Relaxed surfaces of Co2B2La4Zn2NaLi (P4mm)

Miller indices refer to the conventional cell with roughly a = 3.6 Å, c = 20.6 Å. A slab's termination, or an adsorbate's site, needn't be the most stable one. Unless it was free, the lattice is the bulk crystal's, which may come from another functional.

A (203) slab (12 B, 12 Co, 24 La, 6 Li, 6 Na and 12 Zn atoms, net moment 4.3 μB), relaxed in r2SCAN+rVV10 with the first 33 atoms held:
72
Lattice="3.5684 0 0 0 43.3658 0 0 0 28.308" pbc="T T F"
Zn 1.784 24.451 11.843
Li 0 31.882 11.895
B 0 18.662 12.209
La 0 4.566 12.301
Co 1.784 19.502 12.424
Co 0 41.185 12.424
La 1.784 12.732 12.54
B 1.784 42.027 12.638
La 0 21.899 13.034
Zn 0 36.247 13.007
Na 1.784 29.271 13.071
La 1.784 16.661 13.541
Zn 1.784 2.328 13.572
Li 0 9.759 13.624
B 0 39.904 13.938
La 0 25.808 14.03
Co 0 19.062 14.153
Co 1.784 40.745 14.153
La 1.784 33.974 14.269
B 1.784 19.903 14.367
Zn 0 14.124 14.736
Na 1.784 7.148 14.8
La 0 43.142 14.763
Zn 1.784 23.57 15.301
La 1.784 37.904 15.27
Li 0 31.001 15.353
B 0 17.781 15.667
La 0 3.685 15.759
Co 1.784 18.621 15.882
Co 0 40.304 15.882
La 1.784 11.851 15.998
B 1.784 41.146 16.096
Zn 0 35.367 16.465
Zn 0 16.064 7.668
Li 0 34.287 7.985
B 0 19.715 8.848
La 1.784 13.981 9.116
Co 1.784 20.416 9.072
Zn 0 36.802 9.331
Na 1.784 30.696 9.39
La 0 22.666 9.569
La 1.784 17.629 9.932
Li 0 10.828 10.107
B 0 40.86 10.522
Co 1.784 41.558 10.741
Co 0 20.035 10.76
La 0 26.702 10.892
La 1.784 34.887 10.882
B 1.784 20.883 10.978
La 0 0.469 11.254
Na 1.784 8.056 11.285
Zn 0 15.082 11.308
La 1.784 38.785 11.611
La 0 21 16.627
Na 1.784 28.378 16.802
Zn 1.784 1.365 16.997
Li 0 8.859 16.967
La 1.784 15.979 17.057
B 0 38.924 17.328
La 0 24.616 17.529
La 1.784 33.147 17.513
Co 1.784 39.773 17.544
Co 0 18.245 17.565
B 1.784 18.962 17.787
Na 1.784 6.065 18.388
La 0 42.182 18.374
La 1.784 37.149 18.75
Zn 1.784 22.47 18.916
La 0 2.465 19.174
Co 0 39.396 19.232
B 1.784 40.096 19.454
Zn 1.784 0.402 20.637

A (115) slab (10 B, 10 Co, 20 La, 5 Li, 5 Na and 10 Zn atoms, net moment 3.1 μB), relaxed in r2SCAN+rVV10 with the first 30 atoms held:
60
Lattice="5.0465 0 0 2.5232 24.5085 0 0 0 28.842" pbc="T T F"
La 5.046 8.536 12.146
La 2.523 13.312 12.071
Co 3.785 16.085 12.264
Co 6.308 16.085 12.264
La 5.046 23.612 12.369
La 2.523 18.855 12.456
B 5.046 14.692 12.899
Li 5.046 4.997 12.964
Zn 2.523 10.158 13.12
Zn 5.046 20.723 13.578
B 2.523 16.18 13.793
Na 5.046 1.778 13.975
La 5.046 12.013 14.234
La 2.523 7.237 14.31
Co 3.785 14.786 14.427
Co 6.308 14.786 14.427
La 2.523 22.313 14.532
La 5.046 17.556 14.619
Li 2.523 3.698 15.128
B 2.523 13.393 15.063
Zn 5.046 8.859 15.283
Zn 2.523 19.424 15.741
B 5.046 14.881 15.956
Na 2.523 0.479 16.138
La 2.523 10.714 16.397
La 5.046 5.938 16.473
Co 3.785 13.487 16.591
Co 6.308 13.487 16.591
La 5.046 21.014 16.696
La 2.523 16.257 16.782
La 5.046 11.505 7.994
Li 5.046 7.549 8.755
Zn 2.523 12.784 9.029
La 5.046 15.174 9.534
B 2.523 18.864 9.687
La 5.046 20.109 9.988
La 2.523 9.824 10.08
Co 3.732 17.508 10.208
Co 6.361 17.508 10.208
Li 2.523 6.329 10.819
B 2.523 16.056 10.768
Zn 5.046 11.606 10.904
Zn 2.523 21.893 11.498
Na 2.523 3.118 11.704
B 5.046 17.527 11.659
Li 5.046 2.451 17.169
B 5.046 12.044 17.192
Zn 2.523 7.696 17.362
Zn 5.046 17.961 17.977
B 2.523 13.512 18.085
Na 2.523 23.564 18.363
Co 1.316 12.056 18.644
Co 3.731 12.056 18.644
La 2.523 19.669 18.809
La 5.046 9.461 18.871
B 2.523 10.698 19.165
La 5.046 14.352 19.344
Zn 2.523 16.697 19.827
Na 5.046 21.906 20.684
La 5.046 17.901 20.896
